Relaxed surfaces of CaIr2Ga2 (P4/nmm)

Miller indices refer to the conventional cell with roughly a = 4.3 Å, c = 10.3 Å. A slab's termination, or an adsorbate's site, needn't be the most stable one. Unless it was free, the lattice is the bulk crystal's, which may come from another functional.

A (112) slab (8 Ca, 16 Ga and 16 Ir atoms), relaxed in RPBE:
40
Lattice="6.087 0 0 0 11.9767 0 0 0 24.1699" pbc="T T F"
Ir 0 4.933 7.568
Ga 0 10.554 7.752
Ga 1.437 3.017 8.004
Ga 4.65 3.017 8.004
Ca 3.044 6.046 8.193
Ca 3.044 11.773 8.266
Ir 0 0.969 8.539
Ir 1.765 8.933 8.456
Ir 4.322 8.933 8.456
Ga 0 7.141 8.716
Ir 3.044 3.281 9.919
Ga 1.444 1.413 10.585
Ga 4.643 1.413 10.585
Ca 0 4.593 10.584
Ga 3.044 9.396 10.566
Ir 1.488 7.389 10.842
Ir 4.599 7.389 10.842
Ca 0 10.308 10.895
Ga 3.044 5.419 11.308
Ir 3.044 11.658 11.52
Ir 0 1.467 12.65
Ga 0 7.707 12.862
Ca 3.044 2.817 13.275
Ir 1.556 5.737 13.328
Ir 4.531 5.737 13.328
Ga 0 3.73 13.604
Ca 3.044 8.532 13.586
Ga 1.6 11.712 13.585
Ga 4.487 11.712 13.585
Ir 0 9.845 14.251
Ga 3.044 5.984 15.454
Ir 3.044 0.18 15.631
Ir 1.279 4.193 15.714
Ir 4.809 4.193 15.714
Ca 0 1.353 15.904
Ca 0 7.08 15.977
Ga 1.607 10.108 16.166
Ga 4.48 10.108 16.166
Ga 3.044 2.571 16.418
Ir 3.044 8.192 16.602

A (112) slab with CO added as an adsorbate (1 C, 8 Ca, 16 Ga, 16 Ir and 1 O atoms), relaxed in RPBE with the first 20 atoms held:
42
Lattice="6.087 0 0 0 11.9767 0 0 0 24.1699" pbc="T T F"
Ir 0 4.933 6.318
Ga 0 10.554 6.502
Ga 1.437 3.017 6.754
Ga 4.65 3.017 6.754
Ca 3.044 6.046 6.943
Ca 3.044 11.773 7.016
Ir 1.765 8.933 7.206
Ir 4.322 8.933 7.206
Ir 0 0.969 7.289
Ga 0 7.141 7.466
Ir 3.044 3.281 8.669
Ga 1.444 1.413 9.335
Ga 4.643 1.413 9.335
Ca 0 4.593 9.334
Ga 3.044 9.396 9.316
Ir 1.488 7.389 9.592
Ir 4.599 7.389 9.592
Ca 0 10.308 9.645
Ga 3.044 5.419 10.058
Ir 3.044 11.658 10.27
Ir 0 1.513 11.415
Ga 0 7.769 11.602
Ca 3.044 2.793 11.954
Ir 1.489 5.744 12.041
Ir 4.599 5.743 12.04
Ca 3.044 8.55 12.334
Ga 1.579 11.7 12.309
Ga 4.508 11.7 12.309
Ga 0.001 3.744 12.501
Ir 0 9.845 13.032
Ga 3.045 5.973 14.061
Ir 3.043 0.046 14.358
Ir 1.414 4.102 14.584
Ir 4.675 4.1 14.585
Ca 0 1.246 14.667
Ca 0.001 7.029 14.683
Ga 1.618 9.995 14.946
Ga 4.471 9.997 14.946
Ga 3.043 2.341 15.254
Ir 3.046 8.074 15.38
C 0.001 4.024 16.018
O 0.002 4.109 17.22

A (112) slab with CO added as an adsorbate (1 C, 8 Ca, 16 Ga, 16 Ir and 1 O atoms), relaxed in RPBE with the first 20 atoms held:
42
Lattice="6.087 0 0 0 11.9767 0 0 0 24.1699" pbc="T T F"
Ir 0 4.933 6.318
Ga 0 10.554 6.502
Ga 1.437 3.017 6.754
Ga 4.65 3.017 6.754
Ca 3.044 6.046 6.943
Ca 3.044 11.773 7.016
Ir 1.765 8.933 7.206
Ir 4.322 8.933 7.206
Ir 0 0.969 7.289
Ga 0 7.141 7.466
Ir 3.044 3.281 8.669
Ga 1.444 1.413 9.335
Ga 4.643 1.413 9.335
Ca 0 4.593 9.334
Ga 3.044 9.396 9.316
Ir 1.488 7.389 9.592
Ir 4.599 7.389 9.592
Ca 0 10.308 9.645
Ga 3.044 5.419 10.058
Ir 3.044 11.658 10.27
Ir 0 1.525 11.41
Ga 0 7.764 11.617
Ca 3.044 2.791 11.94
Ir 1.499 5.753 12.036
Ir 4.588 5.753 12.036
Ca 3.044 8.583 12.326
Ga 1.577 11.715 12.314
Ga 4.51 11.715 12.314
Ga 0 3.76 12.479
Ir 0 9.855 13.022
Ga 3.044 6.035 14.048
Ir 3.044 0.124 14.355
Ir 1.432 4.147 14.55
Ir 4.655 4.147 14.55
Ca 0 1.323 14.666
Ca 0 7.088 14.842
Ga 1.617 10.073 14.93
Ga 4.47 10.073 14.93
Ga 3.044 2.399 15.316
Ir 3.044 8.148 15.354
C 0 4.514 15.886
O 0 5.204 16.896

A (112) slab with CO added as an adsorbate (1 C, 8 Ca, 16 Ga, 16 Ir and 1 O atoms), relaxed in RPBE with the first 20 atoms held:
42
Lattice="6.087 0 0 0 11.9767 0 0 0 24.1699" pbc="T T F"
Ir 0 4.933 6.318
Ga 0 10.554 6.502
Ga 1.437 3.017 6.754
Ga 4.65 3.017 6.754
Ca 3.044 6.046 6.943
Ca 3.044 11.773 7.016
Ir 1.765 8.933 7.206
Ir 4.322 8.933 7.206
Ir 0 0.969 7.289
Ga 0 7.141 7.466
Ir 3.044 3.281 8.669
Ga 1.444 1.413 9.335
Ga 4.643 1.413 9.335
Ca 0 4.593 9.334
Ga 3.044 9.396 9.316
Ir 1.488 7.389 9.592
Ir 4.599 7.389 9.592
Ca 0 10.308 9.645
Ga 3.044 5.419 10.058
Ir 3.044 11.658 10.27
Ir 0 1.47 11.391
Ga 0 7.661 11.628
Ca 3.044 2.792 12.025
Ir 1.579 5.724 12.102
Ir 4.508 5.724 12.102
Ca 3.044 8.511 12.216
Ga 0 3.735 12.334
Ga 1.564 11.654 12.313
Ga 4.523 11.654 12.313
Ir -0.001 9.784 13.065
Ir 3.044 0.2 14.329
Ga 3.044 5.989 14.254
Ir 1.283 4.177 14.449
Ir 4.804 4.177 14.449
Ca 0 1.345 14.633
Ca 0 7.05 14.844
Ga 1.662 10.09 14.901
Ga 4.426 10.091 14.903
Ga 3.044 2.575 15.19
Ir 3.044 8.137 15.564
C 3.043 7.64 17.366
O 3.044 7.377 18.506
